Relaxed structures from a DFT study of these cases:
- Cl in place of one Nb atom 1.2 Å below the Si-terminated NbSi2(10-12) surface
- Cl in place of one Nb atom 3.3 Å below the Si-terminated NbSi2(10-12) surface
- Cl in place of one Nb atom 4.1 Å below the Si-terminated NbSi2(10-12) surface

They can include metastable forms, forms that only their symmetry keeps from distorting, and reference structures, such as a clean host or a free molecule. Many lattices were held, and may come from another functional. Learned potentials proposed many of the starting structures, and made any amorphous part.

A slab (1 Cl, 23 Nb and 52 Si atoms), relaxed in rev-vdW-DF2 with the first 24 atoms held:
76
Lattice="9.6135 0 0 0 10.6258 0 0 0 23.9" pbc="T T F"
Si 1.15 6.619 5.537
Si 5.957 6.619 5.537
Si 3.553 10.208 5.5
Si 8.36 10.208 5.5
Si 2.403 2.51 5.987
Si 7.21 2.51 5.987
Si 3.657 5.579 6.362
Si 8.464 5.579 6.362
Nb 1.202 9.098 6.381
Nb 6.008 9.098 6.381
Nb 0 1.47 6.812
Nb 4.807 1.47 6.812
Nb 1.202 4.468 7.243
Nb 6.008 4.468 7.243
Si 3.657 7.987 7.262
Si 8.464 7.987 7.262
Si 2.403 0.43 7.637
Si 7.21 0.43 7.637
Si 3.553 3.358 8.124
Si 8.36 3.358 8.124
Si 1.15 6.947 8.087
Si 5.957 6.947 8.087
Si 0 9.874 8.573
Si 4.807 9.874 8.573
Si 1.251 2.306 8.92
Si 6.061 2.306 8.929
Nb 3.596 5.839 8.989
Nb 8.403 5.841 8.98
Nb 2.396 8.825 9.411
Nb 7.203 8.817 9.413
Nb 3.596 1.192 9.834
Nb 8.411 1.195 9.827
Si 1.25 4.711 9.828
Si 6.055 4.722 9.822
Si 0.008 7.805 10.255
Si 4.809 7.814 10.26
Si 1.139 0.077 10.7
Si 5.947 0.078 10.703
Si 3.546 3.695 10.67
Si 8.371 3.691 10.658
Si 2.353 6.637 11.15
Si 7.173 6.653 11.151
Nb 1.21 2.58 11.53
Nb 6.011 2.592 11.544
Si 3.62 9.68 11.575
Si 8.442 9.69 11.555
Nb 4.804 5.599 11.949
Nb 9.61 5.582 11.966
Si 3.692 1.492 12.432
Si 8.484 1.474 12.414
Nb 1.156 8.552 12.543
Nb 5.942 8.572 12.547
Si 7.229 4.508 12.776
Si 2.487 4.481 12.877
Si 1.139 0.473 13.219
Si 5.96 0.497 13.193
Si 3.44 7.408 13.33
Si 8.245 7.436 13.301
Si 0.014 3.363 13.764
Si 4.744 3.545 13.775
Nb 3.601 9.981 14.118
Nb 8.401 9.977 14.103
Si 1.256 6.345 14.169
Si 6.125 6.314 14.189
Nb 2.418 2.288 14.511
Nb 7.228 2.34 14.478
Nb 8.465 5.284 14.944
Si 6.071 9.783 15.25
Si 4.865 1.403 15.311
Si 4.724 7.86 15.34
Si 1.26 9.647 15.257
Si 0.068 1.289 15.353
Si 9.313 7.849 15.44
Si 1.524 4.415 15.554
Si 6.059 4.29 15.685
Cl 9.565 4.619 17.183

A slab (1 Cl, 23 Nb and 52 Si atoms), relaxed in rev-vdW-DF2 with the first 24 atoms held:
76
Lattice="9.6135 0 0 0 10.6258 0 0 0 23.9" pbc="T T F"
Si 1.15 6.619 5.537
Si 5.957 6.619 5.537
Si 3.553 10.208 5.5
Si 8.36 10.208 5.5
Si 2.403 2.51 5.987
Si 7.21 2.51 5.987
Si 3.657 5.579 6.362
Si 8.464 5.579 6.362
Nb 1.202 9.098 6.381
Nb 6.008 9.098 6.381
Nb 0 1.47 6.812
Nb 4.807 1.47 6.812
Nb 1.202 4.468 7.243
Nb 6.008 4.468 7.243
Si 3.657 7.987 7.262
Si 8.464 7.987 7.262
Si 2.403 0.43 7.637
Si 7.21 0.43 7.637
Si 3.553 3.358 8.124
Si 8.36 3.358 8.124
Si 1.15 6.947 8.087
Si 5.957 6.947 8.087
Si 0 9.874 8.573
Si 4.807 9.874 8.573
Si 1.256 2.304 8.92
Si 6.06 2.307 8.932
Nb 3.601 5.838 8.989
Nb 8.401 5.84 8.976
Nb 2.394 8.83 9.41
Nb 7.205 8.818 9.415
Nb 3.601 1.19 9.83
Nb 8.411 1.197 9.827
Si 1.257 4.712 9.826
Si 6.055 4.72 9.821
Si 0.002 7.804 10.241
Si 4.81 7.811 10.266
Si 8.364 3.688 10.649
Si 1.137 0.086 10.704
Si 5.947 0.079 10.706
Si 3.536 3.697 10.684
Si 2.356 6.642 11.14
Si 7.18 6.652 11.155
Nb 1.21 2.587 11.521
Nb 6.007 2.597 11.554
Si 3.629 9.677 11.572
Si 8.45 9.689 11.554
Nb 4.808 5.593 11.944
Nb 9.603 5.585 11.948
Si 3.684 1.487 12.428
Si 8.479 1.466 12.417
Nb 1.171 8.565 12.487
Nb 5.945 8.574 12.558
Si 7.251 4.523 12.768
Si 2.466 4.495 12.947
Si 1.157 0.462 13.244
Si 5.954 0.497 13.204
Si 3.41 7.377 13.345
Si 8.286 7.465 13.324
Si 9.606 3.326 13.72
Si 4.746 3.534 13.749
Si 1.227 6.36 14.139
Nb 3.578 9.958 14.117
Nb 8.402 9.98 14.111
Si 6.122 6.336 14.161
Nb 2.423 2.31 14.503
Nb 7.228 2.32 14.518
Nb 8.495 5.304 14.911
Si 1.22 9.46 15.203
Si 6.058 9.738 15.248
Si 0.102 1.289 15.35
Si 4.861 1.344 15.328
Si 4.7 7.833 15.351
Si 1.198 4.262 15.619
Si 9.173 7.772 15.576
Si 6.185 4.34 15.674
Cl 4.939 4.647 17.318

A slab (1 Cl, 23 Nb and 52 Si atoms), relaxed in rev-vdW-DF2 with the first 24 atoms held:
76
Lattice="9.6135 0 0 0 10.6258 0 0 0 23.9" pbc="T T F"
Si 1.15 6.619 5.537
Si 5.957 6.619 5.537
Si 3.553 10.208 5.5
Si 8.36 10.208 5.5
Si 2.403 2.51 5.987
Si 7.21 2.51 5.987
Si 3.657 5.579 6.362
Si 8.464 5.579 6.362
Nb 1.202 9.098 6.381
Nb 6.008 9.098 6.381
Nb 0 1.47 6.812
Nb 4.807 1.47 6.812
Nb 1.202 4.468 7.243
Nb 6.008 4.468 7.243
Si 3.657 7.987 7.262
Si 8.464 7.987 7.262
Si 2.403 0.43 7.637
Si 7.21 0.43 7.637
Si 3.553 3.358 8.124
Si 8.36 3.358 8.124
Si 1.15 6.947 8.087
Si 5.957 6.947 8.087
Si 0 9.874 8.573
Si 4.807 9.874 8.573
Si 1.257 2.309 8.915
Si 6.056 2.306 8.932
Nb 3.6 5.836 8.97
Nb 8.398 5.834 8.974
Nb 2.401 8.818 9.42
Nb 7.198 8.828 9.415
Nb 8.411 1.201 9.835
Si 1.25 4.725 9.817
Si 6.055 4.724 9.824
Nb 3.599 1.197 9.86
Si 4.8 7.801 10.231
Si 9.598 7.798 10.205
Si 1.136 0.088 10.681
Si 5.93 0.085 10.707
Si 3.546 3.686 10.702
Si 8.362 3.696 10.682
Si 7.181 6.626 11.149
Si 2.403 6.597 11.164
Nb 1.192 2.573 11.489
Nb 6.005 2.583 11.571
Si 3.664 9.703 11.608
Si 8.46 9.695 11.578
Nb 0.003 5.612 11.941
Nb 4.82 5.592 11.97
Si 8.464 1.481 12.427
Nb 1.178 8.547 12.38
Nb 5.99 8.581 12.432
Si 3.519 1.54 12.556
Si 2.385 4.542 12.82
Si 7.223 4.559 12.79
Si 1.273 0.406 13.169
Si 5.91 0.466 13.22
Si 8.348 7.461 13.245
Si 3.544 7.468 13.31
Si 0.137 3.307 13.818
Si 4.843 3.375 13.76
Si 1.2 6.453 14.2
Nb 8.37 9.928 14.181
Si 6.01 6.391 14.273
Nb 3.55 9.964 14.254
Nb 7.292 2.376 14.526
Nb 8.453 5.27 14.918
Nb 3.615 5.315 14.958
Si 1.116 8.828 14.969
Si 0.193 1.243 15.138
Si 6.032 8.85 15.072
Si 5.806 0.583 15.585
Si 5.983 4.379 15.744
Si 3.922 7.709 15.738
Si 8.507 7.71 15.68
Si 1.233 4.625 15.764
Cl 2.351 1.016 16.107

A slab (1 Cl, 23 Nb and 52 Si atoms), relaxed in rev-vdW-DF2 with the first 24 atoms held:
76
Lattice="9.6135 0 0 0 10.6258 0 0 0 23.9" pbc="T T F"
Si 1.15 6.619 5.537
Si 5.957 6.619 5.537
Si 3.553 10.208 5.5
Si 8.36 10.208 5.5
Si 2.403 2.51 5.987
Si 7.21 2.51 5.987
Si 3.657 5.579 6.362
Si 8.464 5.579 6.362
Nb 1.202 9.098 6.381
Nb 6.008 9.098 6.381
Nb 0 1.47 6.812
Nb 4.807 1.47 6.812
Nb 1.202 4.468 7.243
Nb 6.008 4.468 7.243
Si 3.657 7.987 7.262
Si 8.464 7.987 7.262
Si 2.403 0.43 7.637
Si 7.21 0.43 7.637
Si 3.553 3.358 8.124
Si 8.36 3.358 8.124
Si 1.15 6.947 8.087
Si 5.957 6.947 8.087
Si 0 9.874 8.573
Si 4.807 9.874 8.573
Si 1.254 2.303 8.915
Si 6.059 2.306 8.926
Nb 3.594 5.837 8.975
Nb 8.404 5.833 8.975
Nb 2.395 8.817 9.416
Nb 7.2 8.824 9.414
Nb 3.603 1.197 9.846
Nb 8.408 1.203 9.832
Si 1.245 4.726 9.825
Si 6.057 4.724 9.82
Si 0 7.791 10.232
Si 4.797 7.792 10.228
Si 1.137 0.089 10.717
Si 5.927 0.092 10.696
Si 3.539 3.68 10.701
Si 8.351 3.697 10.682
Si 7.196 6.62 11.148
Si 2.386 6.608 11.176
Nb 1.181 2.585 11.486
Nb 5.973 2.589 11.549
Si 3.666 9.704 11.572
Si 8.483 9.683 11.562
Nb 0.02 5.582 11.988
Nb 4.821 5.584 11.956
Si 8.433 1.466 12.414
Nb 1.195 8.599 12.414
Nb 6.012 8.571 12.411
Si 3.508 1.533 12.555
Si 2.407 4.537 12.832
Si 7.203 4.534 12.796
Si 5.975 0.428 13.216
Si 1.327 0.505 13.307
Si 8.335 7.448 13.285
Si 3.55 7.457 13.294
Si 0.047 3.262 13.741
Si 4.799 3.322 13.772
Nb 8.338 9.916 14.135
Si 5.998 6.458 14.238
Si 1.207 6.593 14.232
Nb 3.609 9.925 14.162
Nb 7.243 2.335 14.512
Nb 8.431 5.28 14.931
Nb 3.648 5.295 14.993
Si 6.023 9.02 15.061
Si 1.183 9.09 15.057
Si 0.038 1.219 15.209
Si 5.299 0.868 15.464
Si 1.189 4.57 15.516
Si 6.061 4.435 15.667
Si 4.075 7.705 15.706
Si 8.811 7.733 15.683
Cl 2.654 3.953 17.037

A slab (1 Cl, 23 Nb and 52 Si atoms), relaxed in rev-vdW-DF2 with the first 24 atoms held:
76
Lattice="9.6135 0 0 0 10.6258 0 0 0 23.9" pbc="T T F"
Si 1.15 6.619 5.537
Si 5.957 6.619 5.537
Si 3.553 10.208 5.5
Si 8.36 10.208 5.5
Si 2.403 2.51 5.987
Si 7.21 2.51 5.987
Si 3.657 5.579 6.362
Si 8.464 5.579 6.362
Nb 1.202 9.098 6.381
Nb 6.008 9.098 6.381
Nb 0 1.47 6.812
Nb 4.807 1.47 6.812
Nb 1.202 4.468 7.243
Nb 6.008 4.468 7.243
Si 3.657 7.987 7.262
Si 8.464 7.987 7.262
Si 2.403 0.43 7.637
Si 7.21 0.43 7.637
Si 3.553 3.358 8.124
Si 8.36 3.358 8.124
Si 1.15 6.947 8.087
Si 5.957 6.947 8.087
Si 0 9.874 8.573
Si 4.807 9.874 8.573
Si 1.252 2.303 8.918
Si 6.056 2.305 8.929
Nb 3.593 5.836 8.973
Nb 8.399 5.834 8.979
Nb 2.395 8.82 9.414
Nb 7.199 8.827 9.412
Nb 8.41 1.2 9.832
Si 1.246 4.721 9.819
Si 6.048 4.723 9.823
Nb 3.6 1.197 9.852
Si 4.797 7.793 10.226
Si 9.606 7.801 10.224
Si 1.136 0.087 10.718
Si 5.929 0.089 10.696
Si 3.542 3.684 10.707
Si 8.35 3.689 10.676
Si 7.18 6.622 11.148
Si 2.385 6.612 11.162
Nb 1.188 2.585 11.494
Nb 5.979 2.585 11.555
Si 3.662 9.698 11.576
Si 8.478 9.692 11.572
Nb 9.61 5.601 11.948
Nb 4.817 5.585 11.978
Si 8.466 1.484 12.409
Nb 1.19 8.579 12.409
Nb 5.997 8.569 12.42
Si 3.519 1.518 12.549
Si 2.377 4.544 12.82
Si 7.219 4.537 12.797
Si 5.971 0.433 13.203
Si 1.352 0.482 13.298
Si 3.546 7.459 13.283
Si 8.336 7.46 13.263
Si 0.105 3.318 13.78
Si 4.786 3.341 13.753
Si 1.234 6.492 14.176
Nb 3.637 9.917 14.171
Nb 8.326 9.933 14.152
Si 6.01 6.429 14.279
Nb 7.277 2.319 14.492
Nb 8.507 5.295 14.913
Nb 3.61 5.294 14.973
Si 1.194 9.089 15.024
Si 6.037 8.939 15.067
Si 0.083 1.244 15.17
Si 5.471 0.758 15.511
Si 6.155 4.353 15.599
Si 1.205 4.624 15.746
Si 3.998 7.71 15.683
Si 8.771 7.75 15.659
Cl 4.67 4.376 17.204

A slab (1 Cl, 23 Nb and 52 Si atoms), relaxed in rev-vdW-DF2 with the first 24 atoms held:
76
Lattice="9.6135 0 0 0 10.6258 0 0 0 23.9" pbc="T T F"
Si 1.15 6.619 5.537
Si 5.957 6.619 5.537
Si 3.553 10.208 5.5
Si 8.36 10.208 5.5
Si 2.403 2.51 5.987
Si 7.21 2.51 5.987
Si 3.657 5.579 6.362
Si 8.464 5.579 6.362
Nb 1.202 9.098 6.381
Nb 6.008 9.098 6.381
Nb 0 1.47 6.812
Nb 4.807 1.47 6.812
Nb 1.202 4.468 7.243
Nb 6.008 4.468 7.243
Si 3.657 7.987 7.262
Si 8.464 7.987 7.262
Si 2.403 0.43 7.637
Si 7.21 0.43 7.637
Si 3.553 3.358 8.124
Si 8.36 3.358 8.124
Si 1.15 6.947 8.087
Si 5.957 6.947 8.087
Si 0 9.874 8.573
Si 4.807 9.874 8.573
Si 1.254 2.297 8.938
Si 6.055 2.313 8.942
Nb 3.612 5.821 8.948
Nb 8.395 5.828 8.971
Nb 2.407 8.816 9.391
Nb 7.204 8.828 9.426
Nb 3.602 1.212 9.838
Si 1.242 4.719 9.828
Si 6.036 4.727 9.835
Nb 8.405 1.188 9.85
Si 4.788 7.82 10.214
Si 0.048 7.78 10.28
Si 1.147 0.069 10.66
Si 5.933 0.096 10.74
Si 3.539 3.715 10.71
Si 8.35 3.702 10.692
Si 2.367 6.686 11.029
Si 7.196 6.646 11.139
Nb 1.2 2.573 11.569
Nb 6.003 2.599 11.569
Si 3.588 9.688 11.598
Si 8.479 9.68 11.603
Nb 4.763 5.648 11.996
Nb 0.008 5.661 11.981
Si 3.66 1.467 12.438
Nb 5.975 8.591 12.402
Si 8.45 1.486 12.45
Si 7.164 4.585 12.816
Si 2.357 4.552 12.851
Si 1.13 0.346 13.083
Cl 1.083 7.671 13.156
Si 5.979 0.405 13.359
Si 8.065 7.377 13.407
Si 3.676 7.505 13.356
Si 9.594 3.441 13.711
Si 4.749 3.356 13.792
Nb 3.59 9.996 14.233
Nb 8.38 9.97 14.201
Si 5.931 6.528 14.418
Nb 2.352 2.283 14.519
Nb 7.186 2.37 14.516
Nb 3.559 5.302 14.994
Nb 8.36 5.298 15.011
Si 5.957 9.031 15.04
Si 4.881 1.382 15.348
Si 1.172 6.632 15.317
Si 1.223 10.321 15.327
Si 9.518 1.67 15.477
Si 1.134 4.247 15.714
Si 5.928 4.401 15.716
Si 3.34 7.769 15.735
Si 8.657 7.768 15.751

A slab (1 Cl, 23 Nb and 52 Si atoms), relaxed in rev-vdW-DF2 with the first 24 atoms held:
76
Lattice="9.6135 0 0 0 10.6258 0 0 0 23.9" pbc="T T F"
Si 1.15 6.619 5.537
Si 5.957 6.619 5.537
Si 3.553 10.208 5.5
Si 8.36 10.208 5.5
Si 2.403 2.51 5.987
Si 7.21 2.51 5.987
Si 3.657 5.579 6.362
Si 8.464 5.579 6.362
Nb 1.202 9.098 6.381
Nb 6.008 9.098 6.381
Nb 0 1.47 6.812
Nb 4.807 1.47 6.812
Nb 1.202 4.468 7.243
Nb 6.008 4.468 7.243
Si 3.657 7.987 7.262
Si 8.464 7.987 7.262
Si 2.403 0.43 7.637
Si 7.21 0.43 7.637
Si 3.553 3.358 8.124
Si 8.36 3.358 8.124
Si 1.15 6.947 8.087
Si 5.957 6.947 8.087
Si 0 9.874 8.573
Si 4.807 9.874 8.573
Si 1.251 2.293 8.939
Si 6.056 2.307 8.934
Nb 3.587 5.828 8.962
Nb 8.4 5.84 8.969
Nb 2.404 8.817 9.398
Nb 7.214 8.82 9.442
Nb 3.611 1.208 9.827
Nb 8.413 1.194 9.846
Si 1.241 4.721 9.816
Si 6.036 4.721 9.815
Si 4.784 7.801 10.217
Si 0.069 7.775 10.379
Si 1.153 0.059 10.699
Si 5.944 0.102 10.732
Si 3.53 3.694 10.66
Si 8.332 3.695 10.673
Si 7.16 6.62 11.137
Si 2.298 6.691 11.079
Si 3.659 9.716 11.539
Nb 1.185 2.586 11.568
Nb 5.978 2.599 11.552
Si 8.494 9.697 11.613
Nb 9.56 5.546 11.945
Nb 4.753 5.605 11.945
Si 3.64 1.465 12.436
Si 8.407 1.502 12.44
Nb 5.984 8.581 12.409
Si 2.394 4.568 12.779
Si 7.148 4.59 12.796
Si 1.055 0.473 13.155
Si 8.309 7.505 13.206
Si 5.947 0.409 13.333
Si 3.768 7.398 13.413
Cl 1.588 8.309 13.55
Si 9.574 3.4 13.719
Si 4.749 3.337 13.799
Nb 3.524 9.935 14.167
Nb 8.328 10.017 14.223
Si 1.153 6.075 14.338
Si 6.016 6.508 14.287
Nb 2.357 2.327 14.528
Nb 7.16 2.393 14.508
Nb 3.588 5.3 14.968
Nb 8.381 5.346 14.959
Si 6.004 9.075 15.113
Si 4.864 1.311 15.334
Si 1.196 10.474 15.454
Si 9.468 1.766 15.576
Si 8.446 7.811 15.61
Si 5.948 4.434 15.693
Si 4.172 7.707 15.808
Si 1.063 4.146 15.882

A slab (1 Cl, 23 Nb and 52 Si atoms), relaxed in rev-vdW-DF2 with the first 24 atoms held:
76
Lattice="9.6135 0 0 0 10.6258 0 0 0 23.9" pbc="T T F"
Si 1.15 6.619 5.537
Si 5.957 6.619 5.537
Si 3.553 10.208 5.5
Si 8.36 10.208 5.5
Si 2.403 2.51 5.987
Si 7.21 2.51 5.987
Si 3.657 5.579 6.362
Si 8.464 5.579 6.362
Nb 1.202 9.098 6.381
Nb 6.008 9.098 6.381
Nb 0 1.47 6.812
Nb 4.807 1.47 6.812
Nb 1.202 4.468 7.243
Nb 6.008 4.468 7.243
Si 3.657 7.987 7.262
Si 8.464 7.987 7.262
Si 2.403 0.43 7.637
Si 7.21 0.43 7.637
Si 3.553 3.358 8.124
Si 8.36 3.358 8.124
Si 1.15 6.947 8.087
Si 5.957 6.947 8.087
Si 0 9.874 8.573
Si 4.807 9.874 8.573
Si 6.056 2.322 8.929
Nb 3.588 5.829 8.984
Nb 8.407 5.845 8.974
Si 1.217 2.242 9.054
Nb 2.401 8.824 9.397
Nb 7.21 8.832 9.424
Nb 3.651 1.187 9.8
Nb 8.376 1.192 9.803
Si 6.056 4.723 9.833
Si 1.251 4.675 9.874
Si 0.007 7.808 10.23
Si 4.792 7.815 10.215
Si 1.152 0.126 10.593
Si 5.956 0.097 10.734
Si 3.496 3.682 10.696
Si 8.39 3.707 10.688
Si 7.181 6.643 11.146
Si 2.366 6.654 11.151
Nb 6.018 2.622 11.543
Si 3.615 9.706 11.57
Si 8.517 9.721 11.574
Nb 4.793 5.63 11.971
Nb 9.597 5.669 11.987
Cl 1.14 1.931 12.231
Si 8.29 1.42 12.419
Nb 5.978 8.578 12.412
Si 3.868 1.422 12.459
Nb 1.177 8.616 12.45
Si 2.338 4.597 12.799
Si 7.2 4.608 12.798
Si 3.528 7.485 13.279
Si 8.327 7.49 13.316
Si 6.009 0.383 13.412
Si 4.779 3.431 13.748
Si 9.603 3.593 13.81
Si 1.202 0.083 14.036
Nb 3.609 9.947 14.174
Nb 8.383 9.944 14.171
Si 1.17 6.463 14.278
Si 5.971 6.495 14.293
Nb 2.338 2.411 14.372
Nb 7.206 2.428 14.483
Nb 3.583 5.345 14.97
Nb 8.354 5.382 15.014
Si 6.011 8.925 15.049
Si 4.823 1.448 15.291
Si 9.539 1.604 15.329
Si 1.263 8.703 15.264
Si 5.937 4.413 15.713
Si 3.828 7.767 15.698
Si 8.612 7.774 15.75
Si 1.173 4.465 15.77

A slab (1 Cl, 23 Nb and 52 Si atoms), relaxed in rev-vdW-DF2 with the first 24 atoms held:
76
Lattice="9.6135 0 0 0 10.6258 0 0 0 23.9" pbc="T T F"
Si 1.15 6.619 5.537
Si 5.957 6.619 5.537
Si 3.553 10.208 5.5
Si 8.36 10.208 5.5
Si 2.403 2.51 5.987
Si 7.21 2.51 5.987
Si 3.657 5.579 6.362
Si 8.464 5.579 6.362
Nb 1.202 9.098 6.381
Nb 6.008 9.098 6.381
Nb 0 1.47 6.812
Nb 4.807 1.47 6.812
Nb 1.202 4.468 7.243
Nb 6.008 4.468 7.243
Si 3.657 7.987 7.262
Si 8.464 7.987 7.262
Si 2.403 0.43 7.637
Si 7.21 0.43 7.637
Si 3.553 3.358 8.124
Si 8.36 3.358 8.124
Si 1.15 6.947 8.087
Si 5.957 6.947 8.087
Si 0 9.874 8.573
Si 4.807 9.874 8.573
Si 6.05 2.297 8.936
Nb 3.598 5.825 8.971
Nb 8.396 5.836 8.965
Si 1.206 2.256 9.074
Nb 2.382 8.836 9.411
Nb 7.192 8.815 9.408
Nb 3.619 1.179 9.836
Nb 8.389 1.19 9.847
Si 1.266 4.685 9.823
Si 6.042 4.698 9.82
Si 4.792 7.803 10.206
Si 9.611 7.798 10.204
Si 8.272 3.717 10.615
Si 5.946 0.084 10.738
Si 1.176 0.23 10.721
Si 3.497 3.68 10.666
Si 7.19 6.609 11.143
Si 2.381 6.654 11.098
Si 8.464 9.662 11.539
Nb 5.981 2.592 11.567
Si 3.641 9.686 11.562
Nb 0.008 5.596 11.974
Nb 4.832 5.588 11.962
Si 8.282 1.379 12.439
Nb 5.98 8.541 12.407
Nb 1.177 8.57 12.402
Si 3.671 1.427 12.473
Cl 0.832 3.136 12.591
Si 2.491 4.809 12.812
Si 7.247 4.506 12.858
Si 3.528 7.449 13.268
Si 8.325 7.434 13.266
Si 1.243 0.31 13.399
Si 5.943 0.358 13.371
Si 4.767 3.342 13.788
Nb 8.372 9.887 14.113
Nb 3.588 9.886 14.17
Si 1.116 6.443 14.265
Si 5.997 6.467 14.287
Nb 2.366 2.304 14.572
Nb 7.168 2.321 14.558
Si 9.523 3.168 15.018
Nb 3.61 5.313 14.99
Nb 8.373 5.355 15.036
Si 1.237 8.878 15.035
Si 6.035 8.914 15.041
Si 4.796 1.374 15.33
Si 0.187 0.934 15.513
Si 5.955 4.401 15.694
Si 3.944 7.735 15.67
Si 8.684 7.788 15.684
Si 1.321 4.703 15.988
